Relaxed structures from a DFT study of Sn at the coincidence interface of Cu(111) with β-Si3N4(0001)

They can include metastable forms and reference structures, such as a clean host or a free molecule. Learned potentials proposed many of the starting structures, and made any amorphous part.

A periodic cell (Cu59N32Si24Sn), relaxed in r2SCAN with the first 23 atoms held:
116
Lattice="7.5849 0 0 -3.7924 6.5687 0 0 0 25.8632" pbc="T T T"
N 2.398 0.211 22.353
N 6.218 1.977 22.353
Si 0.215 2.674 22.405
N 0.006 4.386 22.438
N 2.779 4.402 22.353
Si -1.581 5.061 22.405
Si 1.384 5.423 22.405
Si 2.376 1.151 23.797
Si 5.415 1.488 23.797
N 1.024 2.183 23.835
N 3.799 2.197 23.798
Si 3.604 3.951 23.797
N -2.411 4.607 23.835
N 1.406 6.37 23.835
Cu 0.073 2.855 25.473
Cu -1.353 5.094 25.473
Cu 1.299 5.21 25.473
Cu 3.699 0.677 25.832
Cu 5.165 2.87 25.832
Cu 2.532 3.043 25.832
Cu 1.276 0.68 25.851
Cu 6.373 0.77 25.851
Cu 3.747 5.14 25.851
Cu -0.007 4.392 1.664
Cu 5.04 0.004 1.942
Cu 1.252 2.217 1.936
Cu -2.519 4.387 1.94
Cu -0.005 0.013 1.999
Cu -1.226 2.22 1.961
Cu 3.785 2.203 1.973
Cu 2.482 4.423 1.956
Cu -1.273 6.532 1.958
Cu -0.017 1.487 4.014
Cu 2.5 1.474 3.995
Cu 5.041 1.482 4
Cu -1.269 3.682 3.966
Cu 1.221 3.679 3.959
Cu 3.764 3.679 3.994
Cu -0.018 5.838 3.97
Cu -2.546 5.853 4.005
Cu 2.497 5.865 4.012
Cu 3.755 0.752 6.046
Cu 2.485 2.95 6.039
Cu 5.024 2.954 6.042
Cu -1.306 5.139 6.037
Cu 1.226 5.136 6.05
Cu 3.755 5.144 6.046
Cu 1.22 0.758 6.056
Cu 6.283 0.761 6.059
Cu -0.038 2.951 6.052
Cu 2.463 0.043 8.105
Cu 5.02 0.042 8.11
Cu 7.533 0.029 8.121
Cu 1.222 2.209 8.102
Cu 3.753 2.222 8.098
Cu 6.267 2.208 8.12
Cu -0.071 4.43 8.062
Cu 2.499 4.418 8.106
Cu 4.992 4.421 8.094
Cu -1.383 3.704 10.12
Cu -0.087 5.92 10.118
Cu -0.086 1.443 10.211
Cu 2.524 1.47 10.204
Cu 4.995 1.488 10.217
Cu 3.796 3.664 10.218
Cu -2.567 5.882 10.206
Cu 2.495 5.899 10.227
Sn 1.155 3.697 10.378
Cu 3.805 0.625 12.252
Cu 6.258 0.62 12.266
Cu 1.196 0.867 12.258
Cu 5.188 2.981 12.251
Cu 3.973 5.126 12.259
Cu 2.591 2.903 12.371
N 0.031 4.379 13.508
Si 0.296 2.647 13.645
Si -1.608 5.002 13.627
Si 1.385 5.495 13.633
N 2.448 0.149 13.663
N 6.257 2.043 13.673
N 2.739 4.411 13.677
N 3.805 2.198 14.997
Si 2.433 1.138 15.089
Si 5.405 1.531 15.088
N 1.045 2.169 15.144
Si 3.594 3.92 15.094
N -2.399 4.594 15.134
N 1.413 6.382 15.137
N 0.02 4.383 16.533
N 2.412 0.219 16.564
N 6.213 1.973 16.564
Si 0.213 2.668 16.573
N 2.802 4.398 16.564
Si -1.565 5.068 16.569
Si 1.403 5.416 16.569
Si 2.42 1.165 18.012
Si 5.389 1.51 18.011
N 1.017 2.177 18.025
N 3.805 2.196 17.995
Si 3.609 3.911 18.013
N -2.397 4.617 18.022
N 1.421 6.358 18.022
N 2.398 0.222 19.465
N 6.215 1.964 19.465
Si 0.21 2.671 19.478
N 0.012 4.385 19.476
N 2.798 4.401 19.464
Si -1.572 5.069 19.478
Si 1.395 5.415 19.477
Si 2.412 1.17 20.913
Si 5.384 1.506 20.912
N 1.013 2.184 20.929
N 3.801 2.196 20.932
Si 3.607 3.913 20.913
N -2.4 4.615 20.927
N 1.412 6.356 20.927

A periodic cell (Cu59N32Si24Sn), relaxed in r2SCAN with the first 23 atoms held:
116
Lattice="7.5849 0 0 -3.7924 6.5687 0 0 0 25.8632" pbc="T T T"
N 2.398 0.211 22.353
N 6.218 1.977 22.353
Si 0.215 2.674 22.405
N 0.006 4.386 22.438
N 2.779 4.402 22.353
Si -1.581 5.061 22.405
Si 1.384 5.423 22.405
Si 2.376 1.151 23.797
Si 5.415 1.488 23.797
N 1.024 2.183 23.835
N 3.799 2.197 23.798
Si 3.604 3.951 23.797
N -2.411 4.607 23.835
N 1.406 6.37 23.835
Cu 0.073 2.855 25.473
Cu -1.353 5.094 25.473
Cu 1.299 5.21 25.473
Cu 3.699 0.677 25.832
Cu 5.165 2.87 25.832
Cu 2.532 3.043 25.832
Cu 1.276 0.68 25.851
Cu 6.373 0.77 25.851
Cu 3.747 5.14 25.851
Cu -0.011 4.374 1.661
Cu 1.249 2.201 1.934
Cu 5.059 4.369 1.943
Cu -1.279 6.512 1.95
Cu 1.245 6.553 1.937
Cu -1.233 2.206 1.962
Cu 3.779 2.186 1.97
Cu 2.479 4.407 1.956
Cu 3.783 6.565 1.997
Cu 2.491 1.435 3.984
Cu 5.03 1.447 3.993
Cu -0.029 1.456 4.006
Cu -1.282 3.65 3.973
Cu 1.209 3.647 3.954
Cu 3.754 3.643 3.993
Cu -2.555 5.817 4.007
Cu -0.029 5.802 3.958
Cu 2.488 5.83 4.01
Cu 1.202 0.71 6.041
Cu 3.736 0.701 6.028
Cu 2.463 2.893 6.016
Cu 5.009 2.905 6.042
Cu 1.206 5.086 6.046
Cu 3.745 5.091 6.048
Cu 6.268 0.713 6.051
Cu -0.057 2.905 6.051
Cu -1.313 5.088 6.053
Cu 1.192 2.148 8.092
Cu 3.721 2.163 8.076
Cu 6.252 2.163 8.124
Cu -0.075 4.347 8.104
Cu 2.475 4.313 8.064
Cu 4.986 4.357 8.111
Cu 3.724 6.545 8.104
Cu -1.361 6.557 8.097
Cu 1.178 6.563 8.072
Cu -1.352 3.634 10.147
Cu -0.171 5.811 10.115
Cu -0.073 1.462 10.222
Cu 2.459 1.453 10.178
Cu 4.946 1.472 10.198
Cu 1.114 3.533 10.152
Cu 3.758 3.556 10.209
Cu -2.558 5.821 10.221
Sn 2.368 5.735 10.341
Cu 3.769 0.682 12.241
Cu 1.195 0.891 12.249
Cu 6.245 0.661 12.34
Cu 2.424 3 12.252
Cu 5.15 2.951 12.255
Cu 4.017 5.083 12.304
N 0.023 4.421 13.498
Si 0.307 2.693 13.632
Si -1.614 5.041 13.628
N 2.445 0.188 13.662
N 6.269 2.077 13.689
N 2.722 4.405 13.678
Si 1.384 5.51 13.656
N 3.816 2.215 15.009
Si 2.436 1.168 15.089
Si 5.412 1.554 15.102
N 1.051 2.204 15.137
Si 3.595 3.931 15.093
N -2.402 4.619 15.135
N 1.42 6.403 15.149
N 0.02 4.403 16.533
N 2.41 0.24 16.561
N 6.222 1.989 16.573
Si 0.22 2.688 16.572
N 2.804 4.41 16.566
Si -1.566 5.088 16.569
Si 1.406 5.43 16.577
Si 2.423 1.179 18.013
Si 5.394 1.523 18.017
N 1.022 2.194 18.026
N 3.81 2.208 18
Si 3.611 3.923 18.013
N -2.395 4.631 18.021
N 1.424 6.371 18.029
N 2.399 0.231 19.464
N 6.218 1.973 19.47
Si 0.213 2.68 19.48
N 0.013 4.394 19.478
N 2.8 4.409 19.465
Si -1.571 5.078 19.478
Si 1.397 5.423 19.479
Si 2.413 1.174 20.914
Si 5.385 1.51 20.913
N 1.016 2.189 20.93
N 3.802 2.2 20.934
Si 3.608 3.917 20.913
N -2.399 4.62 20.926
N 1.412 6.361 20.93

A periodic cell (Cu59N32Si24Sn), relaxed in r2SCAN with the first 23 atoms held:
116
Lattice="7.5849 0 0 -3.7924 6.5687 0 0 0 25.8632" pbc="T T T"
N 2.398 0.211 22.353
N 6.218 1.977 22.353
Si 0.215 2.674 22.405
N 0.006 4.386 22.438
N 2.779 4.402 22.353
Si -1.581 5.061 22.405
Si 1.384 5.423 22.405
Si 2.376 1.151 23.797
Si 5.415 1.488 23.797
N 1.024 2.183 23.835
N 3.799 2.197 23.798
Si 3.604 3.951 23.797
N -2.411 4.607 23.835
N 1.406 6.37 23.835
Cu 0.073 2.855 25.473
Cu -1.353 5.094 25.473
Cu 1.299 5.21 25.473
Cu 3.699 0.677 25.832
Cu 5.165 2.87 25.832
Cu 2.532 3.043 25.832
Cu 1.276 0.68 25.851
Cu 6.373 0.77 25.851
Cu 3.747 5.14 25.851
Cu 0.025 4.381 1.658
Cu -1.193 2.211 1.947
Cu 1.286 2.203 1.936
Cu -2.489 4.378 1.929
Cu -1.245 6.519 1.948
Cu 1.277 6.559 1.933
Cu 0.021 0.004 1.993
Cu 3.816 2.19 1.964
Cu 2.514 4.41 1.957
Cu -1.208 3.661 3.942
Cu 0.04 5.813 3.949
Cu 2.561 1.447 3.984
Cu 0.039 1.465 4.004
Cu 5.104 1.46 3.984
Cu 1.28 3.655 3.951
Cu 3.827 3.654 3.978
Cu -2.488 5.831 3.99
Cu 2.555 5.843 4.003
Cu 1.305 0.719 6.036
Cu 3.846 0.715 6.02
Cu 0.044 2.917 6.032
Cu 2.567 2.915 6.011
Cu 5.114 2.924 6.018
Cu -1.215 5.1 6.011
Cu 1.311 5.104 6.026
Cu 3.845 5.111 6.024
Cu 6.37 0.726 6.053
Cu 3.856 2.184 8.048
Cu 0.049 4.382 8.042
Cu -1.213 2.172 8.108
Cu 1.313 2.162 8.063
Cu -2.468 4.389 8.068
Cu 2.608 4.384 8.057
Cu -1.212 6.55 8.061
Cu -3.739 6.555 8.123
Cu 1.334 6.561 8.096
Cu 1.3 3.666 9.992
Cu 2.607 1.399 10.061
Cu -1.18 3.66 10.092
Cu 3.92 3.667 10.093
Cu 0.076 5.81 10.102
Cu 5.098 1.441 10.176
Cu 0.032 1.456 10.2
Cu 2.578 5.805 10.226
Cu -2.425 5.858 10.199
Sn 2.512 3.011 12.129
Cu 3.816 0.553 12.214
Cu 6.266 0.612 12.229
Cu 5.251 2.997 12.188
Cu 4.067 5.17 12.218
Cu 1.196 0.854 12.27
N 0.012 4.365 13.547
Si -1.624 4.988 13.641
Si 1.306 5.55 13.643
N 2.444 0.132 13.682
N 6.223 2.024 13.668
Si 0.238 2.638 13.691
N 2.721 4.517 13.694
N 3.761 2.225 14.98
Si 2.411 1.132 15.097
Si 5.364 1.552 15.092
Si 3.565 3.949 15.106
N -2.422 4.594 15.148
N 1.019 2.162 15.162
N 1.36 6.407 15.16
N -0.001 4.386 16.545
N 2.396 0.222 16.574
N 6.185 1.986 16.566
Si 0.19 2.671 16.587
N 2.776 4.417 16.573
Si -1.585 5.071 16.579
Si 1.372 5.43 16.581
Si 2.403 1.169 18.019
Si 5.369 1.52 18.018
N 0.998 2.178 18.032
N 3.784 2.205 17.993
Si 3.589 3.921 18.018
N -2.415 4.622 18.029
N 1.401 6.368 18.034
N 2.388 0.225 19.468
N 6.201 1.972 19.468
Si 0.198 2.675 19.485
N 0 4.389 19.48
N 2.785 4.406 19.47
Si -1.583 5.072 19.482
Si 1.383 5.421 19.484
Si 2.407 1.171 20.916
Si 5.377 1.509 20.917
N 1.008 2.185 20.929
N 3.794 2.199 20.932
Si 3.601 3.914 20.915
N -2.406 4.617 20.93
N 1.405 6.36 20.932

A periodic cell (Cu59N32Si24Sn), relaxed in r2SCAN with the first 23 atoms held:
116
Lattice="7.5849 0 0 -3.7924 6.5687 0 0 0 25.8632" pbc="T T T"
N 2.398 0.211 22.353
N 6.218 1.977 22.353
Si 0.215 2.674 22.405
N 0.006 4.386 22.438
N 2.779 4.402 22.353
Si -1.581 5.061 22.405
Si 1.384 5.423 22.405
Si 2.376 1.151 23.797
Si 5.415 1.488 23.797
N 1.024 2.183 23.835
N 3.799 2.197 23.798
Si 3.604 3.951 23.797
N -2.411 4.607 23.835
N 1.406 6.37 23.835
Cu 0.073 2.855 25.473
Cu -1.353 5.094 25.473
Cu 1.299 5.21 25.473
Cu 3.699 0.677 25.832
Cu 5.165 2.87 25.832
Cu 2.532 3.043 25.832
Cu 1.276 0.68 25.851
Cu 6.373 0.77 25.851
Cu 3.747 5.14 25.851
Cu 0.008 4.39 1.656
Cu 1.266 2.213 1.929
Cu -2.506 4.386 1.931
Cu 2.496 4.42 1.948
Cu -1.262 6.528 1.949
Cu 1.261 6.567 1.932
Cu 0.007 0.009 1.991
Cu -1.211 2.221 1.952
Cu 3.8 2.201 1.961
Cu 1.244 3.675 3.942
Cu 0.009 1.484 3.995
Cu 2.528 1.467 3.97
Cu 5.067 1.477 3.979
Cu -1.243 3.683 3.952
Cu 3.792 3.675 3.976
Cu -2.521 5.847 3.997
Cu 0.004 5.831 3.951
Cu 2.522 5.856 3.996
Cu 3.794 0.741 6.009
Cu 1.269 0.755 6.022
Cu 6.324 0.754 6.027
Cu -0.002 2.948 6.03
Cu 2.517 2.935 5.995
Cu 5.065 2.952 6.011
Cu -1.264 5.131 6.044
Cu 1.256 5.127 6.026
Cu 3.797 5.133 6.026
Cu 3.782 2.218 8.038
Cu 2.533 4.375 8.032
Cu 0.021 0.037 8.062
Cu 2.521 0.042 8.095
Cu 5.062 0.035 8.054
Cu -1.279 2.215 8.083
Cu 1.253 2.212 8.066
Cu -2.546 4.41 8.096
Cu -0.012 4.408 8.085
Cu 2.573 5.779 9.995
Cu -0.014 1.528 10.13
Cu 2.498 1.533 10.14
Cu 4.98 1.526 10.108
Cu -1.266 3.712 10.121
Cu 1.242 3.691 10.098
Cu 0.021 5.875 10.091
Cu 3.791 3.661 10.16
Cu -2.475 5.876 10.191
Sn 6.164 0.575 12.141
Cu 3.608 0.699 12.179
Cu 1.172 0.94 12.217
Cu 2.384 3.048 12.205
Cu 5.138 3.032 12.226
Cu 3.97 5.072 12.209
N -0.029 4.403 13.527
Si 0.295 2.686 13.64
Si -1.674 5.016 13.62
N 2.378 0.166 13.656
N 6.229 2.082 13.707
N 2.69 4.375 13.686
Si 1.329 5.433 13.744
N 3.78 2.188 15.02
Si 2.397 1.143 15.085
Si 5.376 1.549 15.128
N 1.02 2.189 15.146
Si 3.562 3.905 15.098
N -2.438 4.598 15.14
N 1.395 6.392 15.178
N -0.003 4.394 16.542
N 2.382 0.223 16.562
N 6.2 1.983 16.584
Si 0.2 2.679 16.581
N 2.778 4.394 16.576
Si -1.593 5.072 16.569
Si 1.385 5.419 16.605
Si 2.405 1.166 18.012
Si 5.376 1.517 18.03
N 1.006 2.183 18.029
N 3.791 2.196 18.004
Si 3.594 3.911 18.02
N -2.413 4.617 18.027
N 1.41 6.365 18.045
N 2.387 0.223 19.465
N 6.208 1.97 19.475
Si 0.204 2.674 19.484
N 0.003 4.387 19.481
N 2.789 4.401 19.472
Si -1.582 5.07 19.479
Si 1.387 5.415 19.492
Si 2.408 1.169 20.914
Si 5.379 1.508 20.919
N 1.011 2.185 20.93
N 3.796 2.196 20.935
Si 3.604 3.912 20.916
N -2.404 4.615 20.929
N 1.407 6.359 20.934

A periodic cell (Cu59N32Si24Sn), relaxed in r2SCAN with the first 23 atoms held:
116
Lattice="7.5849 0 0 -3.7924 6.5687 0 0 0 25.8632" pbc="T T T"
N 2.398 0.211 22.353
N 6.218 1.977 22.353
Si 0.215 2.674 22.405
N 0.006 4.386 22.438
N 2.779 4.402 22.353
Si -1.581 5.061 22.405
Si 1.384 5.423 22.405
Si 2.376 1.151 23.797
Si 5.415 1.488 23.797
N 1.024 2.183 23.835
N 3.799 2.197 23.798
Si 3.604 3.951 23.797
N -2.411 4.607 23.835
N 1.406 6.37 23.835
Cu 0.073 2.855 25.473
Cu -1.353 5.094 25.473
Cu 1.299 5.21 25.473
Cu 3.699 0.677 25.832
Cu 5.165 2.87 25.832
Cu 2.532 3.043 25.832
Cu 1.276 0.68 25.851
Cu 6.373 0.77 25.851
Cu 3.747 5.14 25.851
Cu 0.016 4.387 1.659
Cu 1.274 2.209 1.937
Cu -2.498 4.382 1.932
Cu 1.269 6.565 1.938
Cu 0.013 0.006 1.998
Cu -1.203 2.215 1.951
Cu 3.808 2.196 1.968
Cu 2.506 4.416 1.959
Cu -1.255 6.525 1.956
Cu -1.226 3.67 3.948
Cu 0.018 1.476 4.007
Cu 2.54 1.461 3.988
Cu 5.084 1.469 3.99
Cu 1.26 3.668 3.954
Cu 3.806 3.668 3.988
Cu -2.51 5.837 4.005
Cu 0.022 5.822 3.956
Cu 2.535 5.851 4.017
Cu 1.272 0.738 6.039
Cu 3.815 0.727 6.019
Cu 0.013 2.939 6.037
Cu 2.537 2.938 6.022
Cu 5.087 2.942 6.019
Cu -1.242 5.111 6.025
Cu 6.34 0.741 6.064
Cu 1.279 5.116 6.054
Cu 3.81 5.124 6.059
Cu 3.843 2.216 8.025
Cu -1.256 6.551 8.05
Cu 0.016 0.009 8.144
Cu 5.091 0.013 8.11
Cu -1.243 2.19 8.114
Cu 1.254 2.211 8.051
Cu -2.508 4.397 8.096
Cu 0.016 4.397 8.091
Cu 2.564 4.408 8.122
Cu -1.226 3.669 10.123
Cu 1.255 3.718 10.128
Cu 0.065 5.795 10.146
Sn 2.567 1.485 10.216
Cu 5.128 1.473 10.206
Cu 3.871 3.702 10.203
Cu -2.499 5.797 10.248
Cu 2.547 5.84 10.245
Cu -0.038 1.487 10.252
Cu 5.198 3.002 12.237
Cu 3.856 0.558 12.318
Cu 6.267 0.616 12.27
Cu 1.159 0.855 12.329
Cu 2.417 3.04 12.296
Cu 3.953 5.116 12.269
N -0.002 4.38 13.523
Si 0.269 2.652 13.644
Si -1.635 5.005 13.64
Si 1.347 5.499 13.645
N 2.438 0.149 13.683
N 6.228 2.046 13.674
N 2.71 4.424 13.677
N 3.784 2.202 15.002
Si 2.413 1.147 15.098
Si 5.383 1.536 15.095
N 1.023 2.174 15.145
Si 3.568 3.92 15.095
N -2.428 4.6 15.142
N 1.395 6.387 15.149
N 0 4.388 16.538
N 2.394 0.224 16.57
N 6.196 1.978 16.568
Si 0.196 2.673 16.576
N 2.781 4.397 16.569
Si -1.585 5.072 16.573
Si 1.385 5.419 16.577
Si 2.406 1.168 18.016
Si 5.376 1.514 18.016
N 1.004 2.181 18.026
N 3.792 2.198 18
Si 3.594 3.913 18.015
N -2.412 4.62 18.026
N 1.408 6.361 18.029
N 2.388 0.223 19.467
N 6.206 1.968 19.467
Si 0.202 2.674 19.48
N 0.003 4.387 19.479
N 2.789 4.402 19.468
Si -1.582 5.07 19.479
Si 1.386 5.417 19.481
Si 2.407 1.171 20.914
Si 5.38 1.508 20.914
N 1.01 2.186 20.929
N 3.796 2.197 20.935
Si 3.603 3.913 20.913
N -2.404 4.616 20.93
N 1.407 6.358 20.93

A slab (Cu59N32Si24Sn), relaxed in r2SCAN with the first 23 atoms held:
116
Lattice="7.5849 0 0 -3.7924 6.5687 0 0 0 37.65" pbc="T T F"
N 2.398 0.211 15.464
N 6.218 1.977 15.464
Si 0.215 2.674 15.516
N 0.006 4.386 15.549
N 2.779 4.402 15.464
Si -1.581 5.061 15.516
Si 1.384 5.423 15.516
Si 2.376 1.151 16.909
Si 5.415 1.488 16.909
N 1.024 2.183 16.947
N 3.798 2.197 16.91
Si 3.604 3.951 16.909
N -2.411 4.607 16.947
N 1.406 6.37 16.947
Cu 0.073 2.856 18.585
Cu -1.353 5.094 18.585
Cu 1.298 5.21 18.585
Cu 3.698 0.677 18.944
Cu 5.165 2.87 18.944
Cu 2.532 3.043 18.944
Cu 1.276 0.68 18.962
Cu 6.373 0.77 18.962
Cu 3.747 5.14 18.962
N 0.006 4.386 6.497
N 2.367 0.26 6.712
N 6.192 1.925 6.712
N 2.837 4.404 6.712
Si -0.025 2.71 6.967
Si 1.473 5.197 6.967
Si -1.43 5.251 6.967
Si 2.404 1.184 8.116
Si 5.373 1.495 8.116
Si 3.619 3.911 8.116
N 3.799 2.196 8.157
N 1.031 2.269 8.218
N -2.34 4.557 8.218
N 1.327 6.332 8.218
N 2.35 0.248 9.64
N 6.21 1.916 9.64
N 0.006 4.386 9.645
N 2.835 4.425 9.64
Si 0.184 2.659 9.695
Si -1.579 5.095 9.695
Si 1.413 5.404 9.695
Si 2.412 1.17 11.101
Si 5.38 1.509 11.101
N 1.013 2.193 11.132
N 3.798 2.196 11.111
Si 3.603 3.91 11.101
N -2.397 4.61 11.132
N 1.402 6.355 11.132
N 2.387 0.226 12.563
N 6.211 1.96 12.563
Si 0.203 2.672 12.588
N 0.006 4.386 12.589
N 2.797 4.404 12.563
Si -1.577 5.072 12.588
Si 1.392 5.414 12.588
Si 2.41 1.169 14.017
Si 5.383 1.508 14.017
N 1.011 2.185 14.038
N 3.799 2.197 14.043
Si 3.603 3.913 14.017
N -2.403 4.617 14.037
N 1.41 6.357 14.038
Cu 0.003 4.381 20.651
Cu -1.219 2.21 20.942
Cu 1.263 2.204 20.924
Cu -2.514 4.378 20.927
Cu 2.492 4.412 20.937
Cu -1.268 6.522 20.938
Cu 1.258 6.563 20.927
Cu 0.002 0.004 20.984
Cu 3.795 2.191 20.957
Cu 2.518 1.449 22.984
Cu -0.001 1.469 23.01
Cu 5.062 1.461 22.991
Cu -1.253 3.66 22.959
Cu 1.243 3.659 22.951
Cu 3.78 3.66 22.985
Cu -2.532 5.835 23.006
Cu -0.004 5.819 22.957
Cu 2.515 5.838 23.008
Cu 3.784 0.724 25.032
Cu 2.51 2.916 25.033
Cu 5.047 2.925 25.032
Cu 1.245 5.101 25.049
Cu 1.249 0.73 25.062
Cu 6.313 0.724 25.064
Cu -0.006 2.929 25.05
Cu -1.274 5.104 25.051
Cu 3.783 5.111 25.062
Cu 1.244 2.188 27.116
Cu 3.778 2.182 27.098
Cu 6.307 2.193 27.094
Cu -0.023 4.377 27.135
Cu 2.51 4.377 27.104
Cu 5.041 4.374 27.111
Cu -1.278 6.567 27.102
Cu 1.246 6.557 27.103
Cu 3.775 6.565 27.147
Cu 2.494 1.447 29.14
Cu 5.065 1.435 29.133
Cu 3.772 3.653 29.137
Cu -0.028 1.492 29.204
Cu -1.277 3.649 29.202
Cu 1.225 3.655 29.178
Cu -2.513 5.816 29.175
Cu -0.02 5.821 29.2
Cu 2.477 5.812 29.2
Cu 3.732 0.76 31.148
Cu 2.522 2.902 31.127
Cu 4.982 2.902 31.146
Cu 1.295 0.704 31.156
Cu 3.827 5.05 31.155
Sn 6.306 0.683 31.576

A slab (Cu59N32Si24Sn), relaxed in r2SCAN with the first 23 atoms held:
116
Lattice="7.5849 0 0 -3.7924 6.5687 0 0 0 37.65" pbc="T T F"
N 2.398 0.211 15.464
N 6.218 1.977 15.464
Si 0.215 2.674 15.516
N 0.006 4.386 15.549
N 2.779 4.402 15.464
Si -1.581 5.061 15.516
Si 1.384 5.423 15.516
Si 2.376 1.151 16.909
Si 5.415 1.488 16.909
N 1.024 2.183 16.947
N 3.798 2.197 16.91
Si 3.604 3.951 16.909
N -2.411 4.607 16.947
N 1.406 6.37 16.947
Cu 0.073 2.856 18.585
Cu -1.353 5.094 18.585
Cu 1.298 5.21 18.585
Cu 3.698 0.677 18.944
Cu 5.165 2.87 18.944
Cu 2.532 3.043 18.944
Cu 1.276 0.68 18.962
Cu 6.373 0.77 18.962
Cu 3.747 5.14 18.962
N 0.006 4.386 6.497
N 2.367 0.26 6.712
N 6.191 1.925 6.712
N 2.837 4.405 6.712
Si -0.025 2.71 6.967
Si 1.473 5.197 6.967
Si -1.43 5.251 6.967
Si 2.404 1.184 8.116
Si 5.373 1.495 8.116
Si 3.619 3.911 8.116
N 3.798 2.196 8.157
N 1.031 2.269 8.218
N -2.34 4.557 8.218
N 1.327 6.332 8.218
N 2.35 0.248 9.64
N 6.21 1.916 9.64
N 0.006 4.386 9.645
N 2.835 4.425 9.64
Si 0.184 2.659 9.695
Si -1.579 5.095 9.695
Si 1.413 5.404 9.695
Si 2.412 1.17 11.101
Si 5.38 1.509 11.101
N 1.013 2.193 11.132
N 3.798 2.196 11.111
Si 3.603 3.91 11.101
N -2.397 4.61 11.132
N 1.402 6.355 11.132
N 2.387 0.226 12.563
N 6.211 1.96 12.563
Si 0.203 2.672 12.588
N 0.006 4.386 12.589
N 2.797 4.404 12.563
Si -1.577 5.072 12.588
Si 1.392 5.414 12.588
Si 2.409 1.169 14.017
Si 5.383 1.507 14.017
N 1.01 2.185 14.038
N 3.798 2.196 14.043
Si 3.603 3.913 14.017
N -2.403 4.617 14.038
N 1.41 6.357 14.037
Cu 0.003 4.383 20.647
Cu -1.218 2.213 20.94
Cu 1.263 2.207 20.929
Cu -2.515 4.38 20.927
Cu 2.493 4.413 20.944
Cu -1.269 6.525 20.937
Cu 1.257 6.564 20.926
Cu 0.004 0.005 20.982
Cu 3.795 2.194 20.96
Cu -0.004 1.472 23.009
Cu 2.518 1.453 22.989
Cu 5.062 1.466 22.989
Cu -1.253 3.665 22.956
Cu 1.239 3.664 22.963
Cu 3.781 3.664 22.992
Cu -2.53 5.838 23.006
Cu -0.005 5.824 22.953
Cu 2.516 5.847 23.006
Cu 3.784 0.727 25.033
Cu 2.508 2.924 25.037
Cu 5.049 2.932 25.034
Cu 1.246 0.735 25.062
Cu 6.31 0.732 25.069
Cu -0.015 2.931 25.056
Cu -1.271 5.109 25.05
Cu 1.244 5.118 25.052
Cu 3.783 5.121 25.061
Cu 2.512 0.004 27.104
Cu 5.037 0.004 27.121
Cu 7.569 0.004 27.145
Cu 1.241 2.197 27.115
Cu 3.775 2.192 27.088
Cu 6.301 2.197 27.114
Cu -0.017 4.383 27.134
Cu 2.507 4.389 27.102
Cu 5.042 4.385 27.112
Cu 2.488 1.461 29.14
Cu 3.761 3.666 29.138
Cu -0.033 1.497 29.195
Cu 5.029 1.465 29.154
Cu -1.274 3.663 29.191
Cu 1.228 3.664 29.209
Cu -2.517 5.825 29.187
Cu -0.025 5.827 29.188
Cu 2.477 5.834 29.19
Cu 3.774 0.753 31.139
Cu 5.014 2.901 31.138
Cu 1.214 0.695 31.16
Cu 6.287 0.73 31.155
Cu 3.783 5.141 31.155
Sn 2.369 2.988 31.582
